Relaxed structures from a DFT study of randomly placed Ni atoms on Al sites in NiAl (Pm-3m); 6.1 per 100 lattice sites, or 12% of the Al sites

They can include metastable forms, forms that only their symmetry keeps from distorting, and reference structures, such as a clean host or a free molecule. Many lattices were held, and may come from another functional. Learned potentials proposed many of the starting structures, and made any amorphous part.

A periodic cell (93 Al and 119 Ni atoms), relaxed in PBEsol with the lattice free:
212
Lattice="-0.0049 -11.4904 5.6793 2.8257 -5.7433 -11.3572 14.1396 2.8784 2.8389" pbc="T T T"
Ni 4.217 -7.179 -9.941
Ni 2.822 -8.659 -8.514
Ni 5.638 -8.598 -8.496
Ni 2.814 -5.723 -8.488
Ni 5.663 -5.727 -8.534
Ni 8.453 -5.749 -8.544
Ni 11.343 -5.732 -8.548
Al 7.066 -10.011 -7.175
Al 4.223 -7.184 -7.174
Ni 4.288 -12.891 -7.098
Al 4.251 -10.131 -7.101
Al 7.063 -7.181 -7.108
Al 9.901 -7.178 -7.118
Al 12.72 -7.187 -7.114
Al 4.265 -4.281 -7.085
Al 9.882 -4.299 -7.111
Al 12.719 -4.293 -7.113
Al 15.633 -4.259 -7.107
Al 7.058 -4.33 -7.029
Ni 5.648 -14.429 -5.697
Ni 2.889 -14.342 -5.685
Ni 11.272 -11.478 -5.66
Ni 5.704 -11.423 -5.686
Ni 8.444 -11.414 -5.689
Ni 2.832 -8.642 -5.689
Ni 5.642 -8.609 -5.691
Ni 8.48 -8.612 -5.668
Ni 11.293 -8.641 -5.683
Ni 14.142 -8.627 -5.682
Ni 5.61 -5.808 -5.708
Ni 8.496 -5.784 -5.708
Ni 2.837 -5.724 -5.696
Ni 11.31 -5.736 -5.697
Ni 14.147 -5.727 -5.702
Ni 8.453 -2.862 -5.665
Ni 11.282 -2.856 -5.668
Ni 14.154 -2.884 -5.687
Ni 2.832 -11.503 -5.638
Ni 2.85 -2.862 -5.646
Ni 5.723 -2.831 -5.643
Al 4.177 -15.86 -4.268
Al 7.062 -15.762 -4.267
Al 4.357 -12.918 -4.326
Ni 7.069 -12.933 -4.29
Al 9.778 -12.919 -4.324
Al 7.069 -10.065 -4.255
Al 12.716 -10.058 -4.259
Al 15.63 -10.037 -4.263
Al 4.217 -7.199 -4.257
Al 9.902 -7.175 -4.269
Al 12.729 -7.179 -4.269
Al 15.558 -7.194 -4.263
Al 7.054 -7.115 -4.252
Ni 7.041 -4.383 -4.278
Al 1.422 -4.303 -4.274
Al 4.333 -4.308 -4.257
Al 9.826 -4.337 -4.282
Al 12.724 -4.305 -4.271
Al 15.554 -4.309 -4.253
Al 12.69 -1.423 -4.252
Al 15.552 -1.398 -4.329
Al 12.712 -12.894 -4.236
Al 4.247 -10.051 -4.246
Al 9.886 -10.039 -4.173
Al 9.788 -1.448 -4.155
Ni 2.883 -14.335 -2.857
Ni 8.454 -8.563 -2.855
Ni 8.419 -2.986 -2.884
Ni 2.847 -2.864 -2.86
Ni 11.297 -2.924 -2.876
Ni 14.143 -2.84 -2.851
Ni 5.665 -14.386 -2.843
Ni 8.457 -14.376 -2.82
Ni 14.141 -14.387 -2.837
Ni 11.291 -14.333 -2.846
Ni 2.843 -11.53 -2.847
Ni 5.686 -11.475 -2.829
Ni 8.473 -11.504 -2.839
Ni 11.276 -11.533 -2.834
Ni 14.11 -11.426 -2.828
Ni 2.819 -8.635 -2.809
Ni 5.663 -8.606 -2.833
Ni 11.319 -8.571 -2.847
Ni 14.142 -8.645 -2.826
Ni 5.595 -5.791 -2.792
Ni 8.497 -5.773 -2.805
Ni 14.148 -5.755 -2.838
Ni 2.856 -5.721 -2.842
Ni 11.298 -5.738 -2.833
Ni 5.701 -2.869 -2.848
Al 7.032 -4.35 -1.463
Ni 9.851 -1.501 -1.459
Al 7.175 -1.421 -1.515
Al 4.266 -12.935 -1.413
Al 7.072 -12.916 -1.419
Al 9.878 -12.906 -1.411
Al 12.78 -12.925 -1.414
Ni 15.558 -12.892 -1.432
Al 4.258 -10.074 -1.421
Al 15.56 -10.115 -1.41
Al 7.152 -10.035 -1.412
Ni 9.884 -10.028 -1.421
Al 12.61 -10.048 -1.407
Al 1.43 -7.153 -1.42
Al 7.043 -7.181 -1.381
Al 9.878 -7.222 -1.41
Al 12.736 -7.173 -1.412
Al 15.562 -7.199 -1.406
Al 1.422 -4.306 -1.436
Al 4.246 -4.285 -1.353
Al 9.873 -4.259 -1.42
Al 12.741 -4.314 -1.428
Al 15.565 -4.301 -1.423
Al 12.634 -1.45 -1.438
Al 1.405 -1.443 -1.378
Al 4.262 -1.429 -1.45
Al 1.415 -10.089 -1.344
Al 4.231 -7.205 -1.336
Ni 2.856 -11.521 0.021
Ni 5.67 -11.464 -0.002
Ni 8.516 -11.488 -0.005
Ni 11.262 -11.526 0.029
Ni 14.089 -11.451 0.004
Ni 5.674 -8.678 0.024
Ni 2.805 -8.63 -0.025
Ni 11.3 -8.57 0.015
Ni 14.134 -8.637 0.007
Ni 5.625 -5.758 0.024
Ni 14.172 -5.753 0.021
Ni 2.827 -5.742 0.034
Ni 8.444 -5.744 0.016
Ni 11.301 -5.729 -0.017
Ni 8.43 -2.919 0.006
Ni 11.312 -2.913 0.011
Ni 14.135 -2.854 -0.021
Ni 2.827 -2.845 -0.05
Ni 5.691 -2.801 -0.047
Ni 2.818 0.004 -0.002
Ni 5.682 -0.015 -0.015
Ni 8.502 0.014 -0.035
Ni 11.26 -0.035 -0.037
Ni 14.118 0.002 -0.038
Ni 8.454 -8.578 0.053
Al 9.879 -1.457 1.344
Al 9.903 1.478 1.332
Al 1.402 -12.889 1.428
Al 4.333 -12.913 1.429
Ni 1.415 -10.051 1.437
Al 7.086 -10.125 1.436
Al 12.693 -10.052 1.439
Al 15.557 -10.065 1.433
Al 4.169 -10 1.428
Al 9.901 -10.01 1.412
Ni 4.234 -7.212 1.427
Al 12.731 -7.168 1.43
Al 9.882 -7.146 1.427
Ni 4.244 -4.265 1.405
Al 6.97 -4.302 1.41
Al 9.873 -4.327 1.432
Al 12.733 -4.31 1.427
Al 1.491 -4.238 1.407
Al 4.18 -1.483 1.399
Al 7.087 -1.412 1.396
Al 12.719 -1.431 1.409
Al 7.075 1.432 1.417
Al 12.706 1.426 1.387
Ni 7.12 -12.866 1.468
Al 1.505 -7.233 1.489
Al 6.972 -7.195 1.496
Ni 2.829 -11.526 2.825
Ni 8.467 -8.592 2.801
Ni 11.309 -8.545 2.849
Ni 0.036 -5.731 2.788
Ni 2.867 -5.725 2.807
Ni 5.59 -5.735 2.828
Ni 8.448 -5.742 2.832
Ni 14.173 -5.69 2.848
Ni 8.457 -2.894 2.83
Ni 11.293 -2.872 2.819
Ni 5.667 -2.821 2.825
Ni 11.299 0.018 2.82
Ni 14.125 -0.019 2.826
Ni 11.24 -11.475 2.853
Ni 14.111 -11.488 2.86
Ni 5.666 -11.447 2.863
Ni 8.545 -11.372 2.901
Ni 5.629 -8.678 2.863
Ni 14.116 -8.652 2.858
Ni 2.868 -8.628 2.896
Ni 11.311 -5.762 2.875
Ni 14.18 -2.862 2.864
Al 1.415 -10.022 4.179
Al 12.722 -1.436 4.247
Al 4.236 -10.097 4.268
Al 7.132 -9.966 4.278
Ni 9.905 -9.967 4.3
Al 12.618 -10.041 4.266
Al 4.24 -7.182 4.283
Ni 7.01 -7.167 4.255
Al 9.817 -7.212 4.27
Al 12.818 -7.153 4.273
Al 7.041 -4.359 4.251
Al 9.888 -4.321 4.262
Al 12.732 -4.293 4.254
Ni 5.634 -8.672 5.66
Ni 14.12 -8.638 5.697
Ni 8.44 -8.548 5.728
Ni 11.336 -8.508 5.692
Ni 11.328 -5.748 5.679
Ni 14.142 -5.705 5.687
Al 12.725 -7.147 7.187
Ni 14.14 -8.604 8.464

A periodic cell (93 Al and 119 Ni atoms), relaxed in PBEsol with the lattice free:
212
Lattice="-2.8652 5.6832 -11.3401 2.8665 -11.3579 -5.6661 -14.3367 -2.8418 0.0026" pbc="T T T"
Ni -14.323 -8.517 -16.99
Al -4.279 -4.169 -15.695
Al -10.027 -7.085 -15.592
Al -7.15 -7.128 -15.552
Al -4.289 -7.079 -15.632
Al -1.438 -4.258 -15.591
Al -12.906 -7.091 -15.479
Ni -11.411 -8.521 -14.173
Ni -8.627 -8.504 -14.194
Ni -14.396 -5.65 -14.162
Ni -8.612 -5.652 -14.194
Ni -2.904 -5.651 -14.175
Ni -0.045 -5.694 -14.166
Ni -5.679 -5.629 -14.244
Ni -11.53 -2.849 -14.153
Ni -8.532 -2.84 -14.185
Ni -5.728 -2.838 -14.196
Ni -2.874 -2.83 -14.193
Ni -11.423 -5.662 -14.141
Ni -14.343 -2.853 -14.132
Al -10.01 -9.946 -12.781
Ni -12.915 -7.096 -12.757
Ni -7.14 -7.084 -12.793
Al -4.382 -7.098 -12.758
Al -7.126 -4.316 -12.794
Al -1.408 -4.26 -12.753
Al -10.019 -4.156 -12.776
Al -4.295 -4.182 -12.763
Al -15.794 -1.434 -12.751
Ni -10.033 -1.433 -12.76
Al -7.12 -1.373 -12.77
Ni -4.306 -1.421 -12.755
Al -4.364 1.331 -12.757
Ni -7.141 1.413 -12.781
Al -12.908 -9.856 -12.748
Al -9.997 -7.091 -12.707
Al -1.481 -7.104 -12.743
Al -12.925 -4.335 -12.742
Al -12.876 -1.366 -12.745
Al -1.521 -1.419 -12.735
Al -10.016 1.357 -12.67
Ni -8.559 -8.552 -11.385
Ni -11.44 -8.528 -11.37
Ni -11.435 -5.644 -11.382
Ni -8.584 -5.617 -11.402
Ni -8.544 -2.834 -11.362
Ni -8.546 -0.05 -11.369
Ni -5.719 2.844 -11.363
Ni -11.433 2.884 -11.366
Ni -8.595 2.897 -11.398
Ni -5.754 -8.542 -11.314
Ni -2.894 -8.535 -11.294
Ni -0.012 -8.515 -11.323
Ni -14.379 -5.68 -11.32
Ni -5.712 -5.664 -11.33
Ni -2.907 -5.681 -11.342
Ni -0.04 -5.683 -11.314
Ni -2.861 -2.863 -11.306
Ni -14.348 -2.844 -11.347
Ni -11.495 -2.844 -11.344
Ni -5.748 -2.844 -11.345
Ni -14.354 -0.013 -11.315
Ni -11.491 -0.023 -11.339
Ni -5.748 -0.002 -11.293
Ni -2.884 0.021 -11.31
Ni -2.873 2.821 -11.339
Ni -14.375 2.86 -11.302
Al -12.841 -7.094 -10.019
Ni -9.998 -7.075 -9.97
Al -7.232 -7.081 -10.006
Al -10.021 -1.372 -10.012
Al -4.31 -1.423 -9.969
Al -12.84 1.436 -10
Ni -10.012 1.424 -9.965
Al -7.233 1.422 -10.006
Al -12.89 -9.929 -9.934
Al -10.015 -9.864 -9.946
Al -7.189 -9.944 -9.864
Al -4.323 -7.119 -9.892
Al -1.45 -7.104 -9.903
Al -12.899 -4.256 -9.932
Al -10.016 -4.32 -9.945
Al -4.317 -4.274 -9.892
Al -1.463 -4.269 -9.899
Al -7.155 -4.243 -9.92
Al -12.909 -1.425 -9.915
Al -7.157 -1.429 -9.899
Al -1.439 -1.421 -9.903
Al -15.775 1.421 -9.904
Al -4.319 1.431 -9.898
Al -1.445 1.416 -9.906
Al -4.319 4.26 -9.92
Al -4.333 -9.929 -9.815
Ni -8.623 -11.378 -8.504
Ni -5.798 -11.361 -8.465
Ni -11.424 -11.331 -8.517
Ni -11.448 -8.494 -8.532
Ni -8.598 -8.483 -8.525
Ni -5.814 -8.503 -8.499
Ni -2.843 -8.522 -8.478
Ni 0.034 -8.49 -8.518
Ni -14.313 -5.703 -8.523
Ni -11.475 -5.684 -8.524
Ni -8.565 -5.671 -8.493
Ni -5.777 -5.71 -8.486
Ni -2.878 -5.719 -8.454
Ni 0.016 -5.671 -8.513
Ni -14.334 -2.84 -8.488
Ni -11.425 -2.842 -8.534
Ni -8.631 -2.836 -8.523
Ni -5.714 -2.823 -8.46
Ni -2.909 -2.823 -8.477
Ni -14.334 0.018 -8.505
Ni -11.45 -0.005 -8.535
Ni -8.596 -0.005 -8.515
Ni -5.729 -0.008 -8.489
Ni -2.897 -0.01 -8.475
Ni -8.542 2.836 -8.547
Ni -5.783 2.837 -8.51
Ni -2.878 2.859 -8.475
Al -10.015 1.486 -7.179
Al -10.06 -12.778 -7.07
Al -12.847 -9.922 -7.113
Al -9.952 -9.92 -7.085
Ni -7.211 -9.923 -7.066
Ni -4.343 -9.934 -7.093
Ni -1.395 -9.924 -7.095
Al 1.408 -9.933 -7.101
Al -4.336 -7.176 -7.09
Al -12.89 -7.095 -7.094
Al -10.031 -7.081 -7.144
Al -7.194 -7.146 -7.052
Al -12.884 -4.265 -7.098
Al -10.024 -4.261 -7.074
Al -7.176 -4.257 -7.068
Al -4.323 -4.282 -7.058
Al -1.442 -4.267 -7.091
Al -12.873 -1.422 -7.098
Al -10.025 -1.411 -7.092
Al -7.185 -1.416 -7.064
Al -1.434 -1.431 -7.081
Al -7.17 1.41 -7.074
Al -4.321 1.428 -7.06
Al -1.436 1.433 -7.083
Al -1.414 -7.159 -7.014
Al -4.314 -1.414 -6.975
Ni -11.458 -11.354 -5.656
Ni -5.777 -11.354 -5.672
Ni 0.014 -11.377 -5.697
Ni -2.82 -11.349 -5.702
Ni -11.44 -8.51 -5.682
Ni -2.899 -8.544 -5.723
Ni 0.093 -8.506 -5.699
Ni -11.46 -5.671 -5.66
Ni -2.907 -5.682 -5.688
Ni 0.039 -5.683 -5.711
Ni -11.448 -2.853 -5.651
Ni -2.862 -2.879 -5.65
Ni -0.007 -2.854 -5.67
Ni -14.33 -2.848 -5.675
Ni -14.32 0.02 -5.695
Ni -11.434 0.023 -5.693
Ni -8.612 0.02 -5.652
Ni -2.852 0.025 -5.655
Ni -8.649 -11.389 -5.635
Ni -8.631 -8.48 -5.623
Ni -5.774 -8.509 -5.643
Ni -8.61 -5.686 -5.637
Ni -5.741 -5.695 -5.63
Ni -5.758 -2.858 -5.631
Ni -8.604 -2.842 -5.628
Ni -5.76 0.028 -5.621
Al -4.299 -9.951 -4.338
Al -7.195 -9.937 -4.295
Al -4.251 -7.119 -4.279
Ni -1.432 -7.122 -4.298
Al 1.395 -7.088 -4.257
Al -1.419 -4.35 -4.277
Al -12.887 -1.406 -4.268
Al -1.477 -1.433 -4.258
Al -1.405 1.435 -4.256
Al -10.05 -9.942 -4.227
Al -12.898 -7.116 -4.243
Al -10.048 -7.092 -4.234
Al -12.914 -4.272 -4.249
Al -7.178 -4.269 -4.218
Al -10.023 -1.423 -4.234
Al -7.13 -1.404 -4.2
Ni -4.304 -1.43 -4.205
Al -4.284 1.361 -4.169
Al -7.172 -7.107 -4.145
Al -10.036 -4.259 -4.149
Al -4.303 -4.199 -4.149
Ni -2.848 -5.728 -2.889
Ni -11.496 -5.703 -2.819
Ni -8.595 -5.664 -2.805
Ni -5.718 -5.69 -2.832
Ni -0.016 -5.704 -2.839
Ni -5.809 -2.855 -2.778
Ni -2.775 -2.865 -2.832
Ni -0.012 -2.869 -2.833
Ni -14.328 -2.848 -2.836
Ni -11.506 -2.821 -2.83
Ni -8.569 -2.841 -2.77
Ni -5.737 0.031 -2.79
Ni -2.797 -0.01 -2.831
Al -4.275 -1.44 -1.518
Al -12.854 -4.27 -1.406
Ni -10.054 -4.253 -1.391
Al -10.068 -1.438 -1.398
Al -1.398 -1.432 -1.413
Al -7.176 -1.324 -1.4

A periodic cell (93 Al and 119 Ni atoms), relaxed in PBEsol with the lattice free:
212
Lattice="-0.0003 -5.7319 11.2925 -8.5284 8.6011 5.6482 -11.3751 -8.6039 -2.826" pbc="T T T"
Al -9.852 -7.174 -1.506
Al -12.811 -7.1 -1.308
Ni -11.342 -8.562 -0.02
Ni -11.289 -5.756 -0.026
Ni -14.284 -5.732 0.038
Ni -8.507 -5.69 -0.044
Ni -8.519 -2.871 -0.035
Ni -5.607 -2.813 -0.042
Ni -0.038 0.008 0.037
Al -12.774 -4.372 1.31
Al -4.255 -4.309 1.309
Al -7.076 -1.437 1.313
Ni -12.808 -7.161 1.389
Al -9.977 -7.155 1.388
Al -15.68 -4.337 1.409
Al -9.911 -4.294 1.391
Al -7.072 -4.282 1.377
Al -12.807 -1.449 1.416
Al -9.944 -1.439 1.405
Al -4.23 -1.418 1.418
Al -1.435 -1.408 1.499
Al -4.277 1.429 1.497
Ni -11.358 -8.593 2.787
Ni -8.516 -8.583 2.793
Ni -8.502 -5.753 2.798
Ni -14.223 -5.704 2.779
Ni -11.352 -5.711 2.798
Ni -5.668 -5.728 2.804
Ni -17.095 -2.869 2.816
Ni -14.212 -2.901 2.798
Ni -11.374 -2.893 2.795
Ni -8.498 -2.856 2.802
Ni -5.668 -2.889 2.78
Ni -2.87 -2.896 2.807
Ni -17.082 -0.101 2.799
Ni -14.228 -0.035 2.816
Ni -11.375 -0.017 2.825
Ni -8.497 -0.036 2.811
Ni -5.682 -0.049 2.821
Ni -8.524 2.816 2.845
Ni -5.726 2.917 2.81
Ni -2.863 0.003 2.878
Al -12.79 -10.028 4.144
Al -12.808 -7.178 4.121
Al -9.939 -10.009 4.232
Al -9.948 -7.175 4.222
Al -7.085 -7.166 4.243
Al -15.65 -4.302 4.218
Al -12.801 -4.313 4.211
Al -9.936 -4.317 4.221
Al -7.104 -4.318 4.223
Al -12.792 -1.457 4.224
Al -9.94 -1.461 4.229
Al -7.045 -1.464 4.22
Ni -4.257 -1.457 4.235
Al -18.515 -1.448 4.233
Al -15.651 -1.403 4.227
Ni -1.41 -1.432 4.208
Ni -15.666 1.404 4.212
Al -12.859 1.45 4.228
Al -9.938 1.385 4.232
Al -7.037 1.421 4.227
Ni -4.297 1.422 4.243
Ni -12.755 4.312 4.211
Al -10.047 4.282 4.151
Al -7.171 4.328 4.227
Al -4.282 -4.234 4.285
Ni -11.405 -11.411 5.635
Ni -14.226 -8.626 5.6
Ni -11.405 -8.616 5.635
Ni -14.234 -5.764 5.597
Ni -11.396 -5.755 5.613
Ni -17.067 -2.872 5.644
Ni -14.234 -2.863 5.632
Ni -11.368 -2.882 5.646
Ni -5.739 -2.879 5.649
Ni -2.804 -2.863 5.613
Ni -14.205 -0.029 5.634
Ni -11.379 -0.021 5.638
Ni -8.521 -0.025 5.635
Ni -5.706 -0.041 5.645
Ni -2.846 -0.022 5.577
Ni -11.362 2.81 5.62
Ni -14.22 2.851 5.622
Ni -8.554 2.853 5.621
Ni -5.739 2.906 5.648
Ni -11.352 5.771 5.646
Ni -8.608 5.757 5.622
Ni -8.507 -8.582 5.669
Ni -8.509 -5.755 5.668
Ni -5.671 -5.748 5.661
Ni -8.517 -2.89 5.657
Ni -17.087 -0.032 5.652
Al -4.265 1.417 6.938
Al -15.647 -7.186 7.049
Al -12.817 -7.177 7.029
Al -12.807 -4.316 7.049
Al -1.474 -4.318 7.047
Al -4.255 -1.506 6.973
Al -15.633 1.434 6.968
Al -9.975 4.296 7.034
Al -7.137 4.295 7.049
Al -9.951 -10.079 7.068
Al -12.81 -10.026 7.132
Al -9.963 -7.183 7.054
Al -4.156 -7.045 7.137
Al -15.64 -4.319 7.057
Al -9.956 -4.319 7.06
Al -7.04 -4.305 7.075
Ni -4.251 -4.271 7.059
Al -18.545 -1.444 7.051
Al -15.645 -1.444 7.061
Al -12.799 -1.44 7.066
Al -9.954 -1.444 7.075
Al -7.125 -1.433 7.077
Al -12.786 1.422 7.059
Al -9.964 1.425 7.068
Al -7.122 1.414 7.053
Al -7.087 -7.162 7.151
Ni -5.661 -0.014 8.437
Ni -5.674 2.835 8.449
Ni -8.516 5.701 8.45
Ni -11.373 -11.47 8.506
Ni -8.486 -11.359 8.504
Ni -14.24 -8.584 8.478
Ni -11.376 -8.579 8.466
Ni -8.54 -8.619 8.485
Ni -5.606 -8.536 8.477
Ni -14.222 -5.752 8.479
Ni -11.391 -5.76 8.473
Ni -17.081 -5.733 8.492
Ni -8.537 -5.715 8.456
Ni -5.665 -5.72 8.491
Ni -2.784 -5.619 8.508
Ni -19.874 -2.897 8.498
Ni -17.065 -2.867 8.482
Ni -14.219 -2.876 8.487
Ni -11.384 -2.869 8.489
Ni -8.539 -2.88 8.494
Ni -5.689 -2.845 8.492
Ni -2.811 -2.827 8.481
Ni -14.22 0.004 8.465
Ni -11.361 -0.011 8.51
Ni -8.579 0.005 8.516
Ni -11.387 2.89 8.482
Ni -8.547 2.858 8.478
Al -4.239 -4.317 9.839
Ni -12.799 -10.054 9.901
Al -10.012 -10.014 9.879
Al -7.002 -9.978 9.871
Al -15.672 -7.172 9.892
Al -12.807 -7.228 9.888
Al -9.89 -7.158 9.871
Ni -7.076 -7.146 9.876
Ni -4.197 -7.126 9.862
Al -7.096 -4.361 9.892
Al -15.645 -4.302 9.906
Al -12.809 -4.317 9.894
Al -9.974 -4.309 9.885
Al -1.345 -4.253 9.912
Al -15.621 -1.415 9.903
Al -12.802 -1.427 9.921
Al -7.116 -1.434 9.894
Al -4.264 -1.429 9.883
Al -12.783 1.44 9.893
Al -7.115 1.421 9.892
Al -7.093 4.29 9.882
Al -9.941 4.367 9.868
Al -18.478 -4.271 9.98
Al -9.969 -1.45 9.99
Al -9.963 1.458 9.979
Ni -11.385 2.921 11.245
Ni -14.229 -8.614 11.307
Ni -11.359 -8.571 11.299
Ni -14.248 -5.753 11.31
Ni -11.382 -5.762 11.287
Ni -17.073 -5.749 11.31
Ni -8.55 -5.717 11.301
Ni -5.617 -5.723 11.285
Ni -2.809 -5.664 11.333
Ni -14.222 -2.875 11.34
Ni -11.422 -2.898 11.315
Ni -8.511 -2.918 11.285
Ni -5.672 -2.878 11.299
Ni -2.866 -2.891 11.309
Ni -17.013 -2.825 11.317
Ni -11.395 0.016 11.347
Ni -8.552 0.001 11.322
Ni -5.71 -0.013 11.322
Ni -8.513 2.931 11.297
Ni -14.158 0.048 11.354
Al -15.652 -7.209 12.692
Ni -18.468 -4.265 12.735
Al -12.822 -4.339 12.709
Al -9.95 -4.272 12.701
Al -7.081 -4.328 12.707
Ni -9.973 -1.46 12.727
Al -15.588 -1.387 12.729
Al -7.198 -1.447 12.71
Al -4.224 -1.432 12.71
Ni -9.968 1.49 12.705
Al -7.197 1.452 12.716
Al -15.725 -4.305 12.8
Al -12.726 -1.441 12.813
Ni -11.385 -2.98 14.123
Ni -14.223 -2.879 14.103
Ni -11.352 0.037 14.094
Ni -8.588 0.025 14.12
Ni -5.738 -0.007 14.102
Ni -8.546 2.912 14.138
Al -10.031 1.479 15.484
Al -7.163 1.48 15.523
